Relaxed structures from a DFT study of C2H2 adsorbed on bare Ir(111)

They can include metastable forms and reference structures, such as a clean host or a free molecule. Learned potentials proposed many of the starting structures, and made any amorphous part.

A slab (C2H2Ir64), relaxed in rev-vdW-DF2 with the first 32 atoms held:
68
Lattice="10.9141 0 0 -5.4571 9.4519 0 0 0 28.182" pbc="T T F"
Ir 0 1.575 5.033
Ir 2.729 1.575 5.033
Ir 5.457 1.575 5.033
Ir 8.186 1.575 5.033
Ir -1.364 3.938 5.033
Ir 1.364 3.938 5.033
Ir 4.092 3.938 5.033
Ir 6.821 3.938 5.033
Ir -2.729 6.302 5.033
Ir 0 6.302 5.033
Ir 2.729 6.302 5.033
Ir 5.457 6.302 5.033
Ir -4.092 8.664 5.033
Ir -1.364 8.664 5.033
Ir 1.364 8.664 5.033
Ir 4.092 8.664 5.033
Ir 1.364 0.788 7.26
Ir 4.092 0.788 7.26
Ir 6.821 0.788 7.26
Ir 9.55 0.788 7.26
Ir 0 3.15 7.26
Ir 2.729 3.15 7.26
Ir 5.457 3.15 7.26
Ir 8.186 3.15 7.26
Ir -1.364 5.514 7.26
Ir 1.364 5.514 7.26
Ir 4.092 5.514 7.26
Ir 6.821 5.514 7.26
Ir -2.729 7.877 7.26
Ir 0 7.877 7.26
Ir 2.729 7.877 7.26
Ir 5.457 7.877 7.26
Ir 1.371 2.375 9.447
Ir 2.729 4.732 9.45
Ir 5.462 4.727 9.448
Ir -2.715 9.45 9.447
Ir 5.452 9.451 9.448
Ir -1.362 2.366 9.453
Ir 4.101 2.366 9.458
Ir 6.827 2.359 9.452
Ir -2.723 4.729 9.45
Ir 0.011 4.731 9.454
Ir -4.089 7.089 9.456
Ir -1.347 7.086 9.463
Ir 1.369 7.083 9.461
Ir 4.087 7.084 9.461
Ir 0.015 9.443 9.459
Ir 2.722 9.442 9.462
Ir 0.008 1.588 11.636
Ir 2.724 1.589 11.637
Ir 5.466 1.586 11.64
Ir 8.186 1.584 11.638
Ir -1.359 3.946 11.638
Ir 1.368 3.932 11.633
Ir 4.096 3.946 11.638
Ir 6.829 3.935 11.637
Ir -2.746 6.298 11.64
Ir 5.481 6.298 11.642
Ir -4.093 8.678 11.633
Ir -1.411 8.703 11.626
Ir 4.137 8.696 11.625
Ir -0.038 6.288 11.726
Ir 2.778 6.281 11.733
Ir 1.367 8.676 11.767
C 0.66 7.312 13.337
C 2.067 7.301 13.338
H 0.039 7.635 14.18
H 2.691 7.622 14.179

A slab (C2H2Ir64), relaxed in vdW-DF2 with the first 32 atoms held:
68
Lattice="11.2731 0 0 -5.6365 9.7628 0 0 0 29.1088" pbc="T T F"
Ir 0 1.627 5.198
Ir 2.818 1.627 5.198
Ir 5.637 1.627 5.198
Ir 8.455 1.627 5.198
Ir -1.409 4.068 5.198
Ir 1.409 4.068 5.198
Ir 4.227 4.068 5.198
Ir 7.045 4.068 5.198
Ir -2.818 6.509 5.198
Ir 0 6.509 5.198
Ir 2.818 6.509 5.198
Ir 5.637 6.509 5.198
Ir -4.227 8.949 5.198
Ir -1.409 8.949 5.198
Ir 1.409 8.949 5.198
Ir 4.227 8.949 5.198
Ir 1.409 0.814 7.499
Ir 4.227 0.814 7.499
Ir 7.045 0.814 7.499
Ir 9.864 0.814 7.499
Ir 0 3.254 7.499
Ir 2.818 3.254 7.499
Ir 5.637 3.254 7.499
Ir 8.455 3.254 7.499
Ir -1.409 5.695 7.499
Ir 1.409 5.695 7.499
Ir 4.227 5.695 7.499
Ir 7.045 5.695 7.499
Ir -2.818 8.136 7.499
Ir 0 8.136 7.499
Ir 2.818 8.136 7.499
Ir 5.637 8.136 7.499
Ir 2.83 0.001 9.747
Ir 11.262 0 9.748
Ir -1.412 2.446 9.758
Ir 4.232 2.446 9.765
Ir 7.048 2.437 9.757
Ir 1.412 2.46 9.751
Ir -2.815 4.886 9.754
Ir 0.01 4.894 9.763
Ir 2.816 4.895 9.759
Ir 5.638 4.884 9.752
Ir -4.227 7.324 9.761
Ir -1.392 7.321 9.769
Ir 1.409 7.317 9.766
Ir 4.214 7.318 9.768
Ir 2.803 9.749 9.775
Ir 0.016 9.751 9.771
Ir 0.006 1.643 12.014
Ir 2.808 1.644 12.016
Ir 5.648 1.633 12.021
Ir 8.448 1.631 12.021
Ir -1.407 4.075 12.019
Ir 1.409 4.06 12.013
Ir 4.229 4.074 12.021
Ir 7.051 4.062 12.017
Ir -2.844 6.505 12.02
Ir 5.662 6.507 12.023
Ir -4.232 8.966 12.011
Ir -1.475 9 12.002
Ir 4.28 8.991 12
Ir -0.065 6.488 12.138
Ir 2.886 6.479 12.147
Ir 1.408 8.954 12.176
C 0.708 7.484 13.771
C 2.106 7.469 13.774
H 0.098 7.806 14.61
H 2.716 7.788 14.615

A slab (C2H2Ir64), relaxed in RPBE with the first 32 atoms held:
68
Lattice="10.9911 0 0 -5.4956 9.5186 0 0 0 28.3808" pbc="T T F"
Ir 0 1.586 5.068
Ir 2.748 1.586 5.068
Ir 5.496 1.586 5.068
Ir 8.244 1.586 5.068
Ir -1.373 3.966 5.068
Ir 1.373 3.966 5.068
Ir 4.121 3.966 5.068
Ir 6.869 3.966 5.068
Ir -2.748 6.346 5.068
Ir 0 6.346 5.068
Ir 2.748 6.346 5.068
Ir 5.496 6.346 5.068
Ir -4.121 8.725 5.068
Ir -1.373 8.725 5.068
Ir 1.373 8.725 5.068
Ir 4.121 8.725 5.068
Ir 1.373 0.794 7.311
Ir 4.121 0.794 7.311
Ir 6.869 0.794 7.311
Ir 9.617 0.794 7.311
Ir 0 3.173 7.311
Ir 2.748 3.173 7.311
Ir 5.496 3.173 7.311
Ir 8.244 3.173 7.311
Ir -1.373 5.553 7.311
Ir 1.373 5.553 7.311
Ir 4.121 5.553 7.311
Ir 6.869 5.553 7.311
Ir -2.748 7.932 7.311
Ir 0 7.932 7.311
Ir 2.748 7.932 7.311
Ir 5.496 7.932 7.311
Ir -1.373 2.384 9.516
Ir 1.38 2.394 9.51
Ir 4.129 2.383 9.521
Ir 6.874 2.375 9.515
Ir -2.742 4.764 9.513
Ir 0.011 4.766 9.518
Ir 2.748 4.767 9.514
Ir 5.499 4.761 9.51
Ir -4.119 7.139 9.519
Ir -1.357 7.137 9.526
Ir 1.377 7.134 9.525
Ir 4.114 7.135 9.524
Ir -2.734 9.517 9.51
Ir 0.015 9.509 9.523
Ir 2.74 9.509 9.526
Ir 5.489 9.518 9.51
Ir 0.007 1.601 11.713
Ir 2.741 1.601 11.714
Ir 5.505 1.598 11.718
Ir 8.241 1.596 11.716
Ir -1.371 3.975 11.715
Ir 1.376 3.96 11.71
Ir 4.124 3.975 11.716
Ir 6.876 3.964 11.715
Ir -2.767 6.343 11.717
Ir 5.518 6.343 11.719
Ir -4.123 8.741 11.71
Ir -1.425 8.767 11.703
Ir 4.167 8.76 11.701
Ir -0.04 6.335 11.814
Ir 2.796 6.327 11.823
Ir 1.375 8.732 11.862
C 2.079 7.349 13.433
C 0.666 7.359 13.433
H 0.048 7.676 14.278
H 2.7 7.668 14.277
